Relaxed structures: Pm-3n W(110) on R-3m HgIn(01-12)

1 cell of W(110) on 2 of HgIn(01-12), with [001] along [01-1-1]; the film is strained by +3.0% and −4.4% in the plane and +0.2% along its normal. The learned potential PET-MAD placed the film on the substrate, for up to three pairs of terminations. DFT then relaxed up to 6 Å on each side of the interface, with the rest of the substrate held and the rest of the film rigid, and the same atoms of each slab alone.

The interface (10 Hg, 10 In and 32 W atoms), relaxed in r2SCAN+rVV10:
52
Lattice="0 4.8161 0 -7.3399 0 0 0 0 40.32" pbc="T T F"
Hg -7.326 4.582 7.02
Hg -3.656 4.582 7.02
In -5.491 2.176 7.34
In -1.821 2.176 7.34
Hg -5.516 0.672 9.983
Hg -1.846 0.672 9.983
In -3.676 3.109 10.069
In -0.006 3.109 10.069
Hg -3.67 2.019 12.828
Hg 0 2.019 12.828
In -5.505 4.428 12.828
In -1.835 4.428 12.828
Hg -1.906 3.256 15.413
In -7.284 0.851 15.472
Hg -5.473 3.216 15.717
In -3.733 0.842 15.944
Hg -7.105 0.079 18.141
In -1.958 2.563 18.147
In -5.243 2.597 18.849
Hg -3.79 0.186 18.87
W -1.471 0.634 20.406
W -0.221 3.042 20.397
W -6.191 0.608 20.948
W -2.865 3.026 20.959
W -3.58 0.601 21.998
W -5.479 3.004 21.999
W -0.859 1.803 22.9
W -0.857 4.213 22.9
W -5.47 0.601 23.711
W -3.584 3.008 23.71
W -6.353 3.011 24.649
W -2.702 0.601 24.654
W -7.275 0.602 25.54
W -1.78 3.009 25.542
W -4.526 1.806 26.427
W -4.532 4.214 26.428
W -1.777 0.602 27.314
W -7.274 3.013 27.316
W -6.362 0.602 28.212
W -2.694 3.011 28.212
W -3.601 0.601 29.119
W -5.454 3.008 29.122
W -0.857 1.804 29.984
W -0.86 4.212 29.983
W -5.481 0.601 30.863
W -3.573 3.01 30.864
W -2.641 0.599 31.847
W -6.411 3.009 31.848
W -0.022 0.603 32.633
W -1.692 3.005 32.634
W -4.521 1.802 33.312
W -4.529 4.21 33.312

The slab of R-3m HgIn(01-12) alone (10 Hg and 10 In atoms), relaxed in r2SCAN+rVV10:
20
Lattice="0 4.8161 0 -7.3399 0 0 0 0 25.6" pbc="T T F"
Hg -7.326 4.582 6.981
Hg -3.656 4.582 6.981
In -5.491 2.176 7.301
In -1.821 2.176 7.301
Hg -5.516 0.672 9.944
Hg -1.846 0.672 9.944
In -3.676 3.109 10.03
In -0.006 3.109 10.03
Hg -3.67 2.019 12.788
Hg 0 2.019 12.788
In -5.505 4.428 12.788
In -1.835 4.428 12.788
Hg -5.495 3.316 15.512
Hg -1.824 3.316 15.512
In -7.333 0.892 15.601
In -3.663 0.892 15.601
In -5.556 1.884 18.276
In -1.886 1.884 18.276
Hg -3.725 4.268 18.619
Hg -0.055 4.268 18.619

The strained slab of Pm-3n W(110) alone (32 W atoms), relaxed in r2SCAN+rVV10:
32
Lattice="0 4.8161 0 -7.3399 0 0 0 0 25.92" pbc="T T F"
W -1.47 0.625 6.502
W -0.226 3.033 6.502
W -6.29 0.625 7.124
W -2.745 3.032 7.124
W -3.6 0.625 8.055
W -5.434 3.033 8.055
W -0.848 1.829 9.004
W -0.847 4.237 9.003
W -5.444 0.625 9.818
W -3.591 3.033 9.819
W -2.685 0.624 10.745
W -6.35 3.033 10.745
W -7.264 0.625 11.633
W -1.77 3.032 11.635
W -4.516 1.83 12.521
W -4.521 4.237 12.522
W -1.767 0.625 13.408
W -7.264 3.036 13.409
W -6.352 0.625 14.306
W -2.684 3.034 14.305
W -3.591 0.624 15.213
W -5.444 3.031 15.215
W -0.847 1.828 16.078
W -0.85 4.235 16.076
W -5.471 0.624 16.957
W -3.562 3.033 16.957
W -2.631 0.622 17.941
W -6.4 3.032 17.942
W -0.012 0.626 18.727
W -1.681 3.028 18.727
W -4.51 1.825 19.406
W -4.519 4.233 19.406

The interface (10 Hg, 10 In and 32 W atoms), relaxed in r2SCAN+rVV10:
52
Lattice="0 4.8161 0 -7.3399 0 0 0 0 40.32" pbc="T T F"
Hg -7.326 4.582 6.671
Hg -3.656 4.582 6.671
In -5.491 2.176 6.992
In -1.821 2.176 6.992
Hg -5.516 0.672 9.634
Hg -1.846 0.672 9.634
In -3.676 3.109 9.72
In -0.006 3.109 9.72
Hg -3.67 2.019 12.479
Hg 0 2.019 12.479
In -5.505 4.428 12.479
In -1.835 4.428 12.479
In -2.993 0.991 15.22
Hg -5.04 3.258 15.178
Hg -1.209 3.387 15.179
In -6.864 0.978 15.609
Hg -4.453 0.367 17.56
In -1.791 2.813 17.965
Hg -7.31 0.413 18.47
In -5.899 2.821 19.331
W -2.532 0.4 19.63
W -5.054 0.413 20.475
W -3.08 2.811 20.542
W -0.494 1.606 21.391
W -0.496 4.021 21.391
W -3.225 0.402 22.245
W -5.057 2.809 22.19
W -5.979 0.404 23.118
W -2.3 2.812 23.146
W -1.38 0.405 24.023
W -6.879 2.813 24.013
W -4.151 1.611 24.9
W -4.152 4.016 24.9
W -6.882 0.405 25.792
W -1.385 2.811 25.79
W -2.302 0.403 26.687
W -5.97 2.811 26.688
W -5.058 0.401 27.587
W -3.213 2.811 27.586
W -0.478 1.604 28.483
W -0.477 4.015 28.483
W -5.077 2.81 29.332
W -3.184 0.404 29.35
W -5.992 0.402 30.23
W -2.304 2.812 30.212
W -6.904 2.81 31.176
W -1.393 0.402 31.306
W -4.159 1.608 31.897
W -4.151 4.01 31.897
W -1.529 2.799 32.715
W -6.611 0.395 32.901
W -6.15 2.804 33.618

The strained slab of Pm-3n W(110) alone (32 W atoms), relaxed in r2SCAN+rVV10:
32
Lattice="0 4.8161 0 -7.3399 0 0 0 0 26.88" pbc="T T F"
W -2.412 0.39 6.506
W -2.892 2.801 7.262
W -5.173 0.378 7.405
W -0.439 1.587 8.2
W -0.435 4.019 8.192
W -5.048 2.802 8.793
W -3.209 0.395 8.938
W -5.929 0.395 9.912
W -2.268 2.804 9.893
W -1.355 0.395 10.773
W -6.822 2.804 10.753
W -4.103 1.605 11.657
W -4.102 4.001 11.658
W -6.835 0.398 12.542
W -1.338 2.803 12.541
W -2.255 0.396 13.438
W -5.923 2.804 13.439
W -5.011 0.394 14.338
W -3.165 2.803 14.336
W -0.43 1.597 15.234
W -0.429 4.007 15.234
W -3.137 0.397 16.101
W -5.029 2.802 16.083
W -5.944 0.395 16.98
W -2.256 2.804 16.963
W -6.856 2.802 17.927
W -1.345 0.394 18.056
W -4.112 1.6 18.648
W -4.104 4.002 18.648
W -1.482 2.792 19.465
W -6.564 0.387 19.652
W -6.102 2.796 20.369
